Relaxed crystal structures

Eu2LuS3 (P-3m1), relaxed in r2SCAN:
{"group": "P-3m1", "cell": {"a": 3.993, "c": 9.933}, "sites": [["Eu", "2d", "1/3", "2/3", 0.3281], ["Lu", "1a", 0, 0, 0], ["S", "1b", 0, 0, 0.5], ["S", "2d", "1/3", "2/3", 0.8518]]}

Ca2LuS3 (P-3m1), relaxed in r2SCAN:
{"group": "P-3m1", "cell": {"a": 3.92, "c": 9.72}, "sites": [["Ca", "2d", "1/3", "2/3", 0.3311], ["Lu", "1a", 0, 0, 0], ["S", "1b", 0, 0, 0.5], ["S", "2d", "1/3", "2/3", 0.8436]]}

LiSc2S3 (P-3m1), relaxed in r2SCAN:
{"group": "P-3m1", "cell": {"a": 3.673, "c": 9.14}, "sites": [["Sc", "2d", "1/3", "2/3", 0.3306], ["Li", "1a", 0, 0, 0], ["S", "1b", 0, 0, 0.5], ["S", "2d", "1/3", "2/3", 0.827]]}

NaLi3S2 (P-3m1), relaxed in r2SCAN:
{"group": "P-3m1", "cell": {"a": 4.064, "c": 6.636}, "sites": [["Na", "1a", 0, 0, 0], ["Li", "1b", 0, 0, 0.5], ["Li", "2d", "1/3", "2/3", 0.6646], ["S", "2d", "1/3", "2/3", 0.2792]]}

KLi3S2 (P-3m1), relaxed in r2SCAN:
{"group": "P-3m1", "cell": {"a": 4.134, "c": 7.38}, "sites": [["K", "1a", 0, 0, 0], ["Li", "1b", 0, 0, 0.5], ["Li", "2d", "1/3", "2/3", 0.6425], ["S", "2d", "1/3", "2/3", 0.3025]]}

Ca2MgS3 (P-3m1), relaxed in r2SCAN:
{"group": "P-3m1", "cell": {"a": 3.909, "c": 9.579}, "sites": [["Ca", "2d", "1/3", "2/3", 0.3251], ["Mg", "1a", 0, 0, 0], ["S", "1b", 0, 0, 0.5], ["S", "2d", "1/3", "2/3", 0.8509]]}

Li2S (P-3m1), relaxed in r2SCAN:
{"group": "P-3m1", "cell": {"a": 4.016, "c": 6.101}, "sites": [["Li", "1a", 0, 0, 0], ["Li", "1b", 0, 0, 0.5], ["Li", "2d", "1/3", "2/3", 0.6952], ["S", "2d", "1/3", "2/3", 0.2591]]}

Li3AlS2 (P-3m1), relaxed in r2SCAN:
{"group": "P-3m1", "cell": {"a": 4.108, "c": 7.068}, "sites": [["Al", "1a", 0, 0, 0], ["Li", "1b", 0, 0, 0.5], ["Li", "2d", "1/3", "2/3", 0.6723], ["S", "2d", "1/3", "2/3", 0.2979]]}

Li3AlS2 (P3m1), relaxed in r2SCAN:
{"group": "P3m1", "cell": {"a": 3.783, "c": 8.93}, "sites": [["Al", "1a", 0, 0, 0.1], ["Li", "1a", 0, 0, 0.6122], ["S", "1b", "1/3", "2/3", 0.2589], ["Li", "1b", "1/3", "2/3", 0.8022], ["S", "1c", "2/3", "1/3", 0.6663], ["Li", "1c", "2/3", "1/3", 0.3966]]}

Ca2MgS3 (C2/m), relaxed in r2SCAN:
{"group": "C2/m", "cell": {"a": 6.778, "b": 11.743, "c": 6.776, "beta": 109.51}, "sites": [["Mg", "4g", 0, 0.3324, 0], ["Ca", "2a", 0, 0, 0], ["Ca", "2d", 0, 0.5, 0.5], ["Ca", "4h", 0, 0.1652, 0.5], ["S", "4i", 0.2661, 0, 0.7636], ["S", "8j", 0.2514, 0.1725, 0.236]]}

Ca2MgS3 (Pnma), relaxed in r2SCAN:
{"group": "Pnma", "cell": {"a": 10.898, "b": 3.94, "c": 12.818}, "sites": [["Ca", "4c", 0.8087, 0.25, -0.0028], ["Ca", "4c", 0.0287, 0.25, 0.7207], ["Mg", "4c", 0.2203, 0.25, 0.2295], ["S", "4c", 0.0381, 0.25, 0.1246], ["S", "4c", 0.3696, 0.25, 0.0971], ["S", "4c", 0.266, 0.25, 0.8386]]}
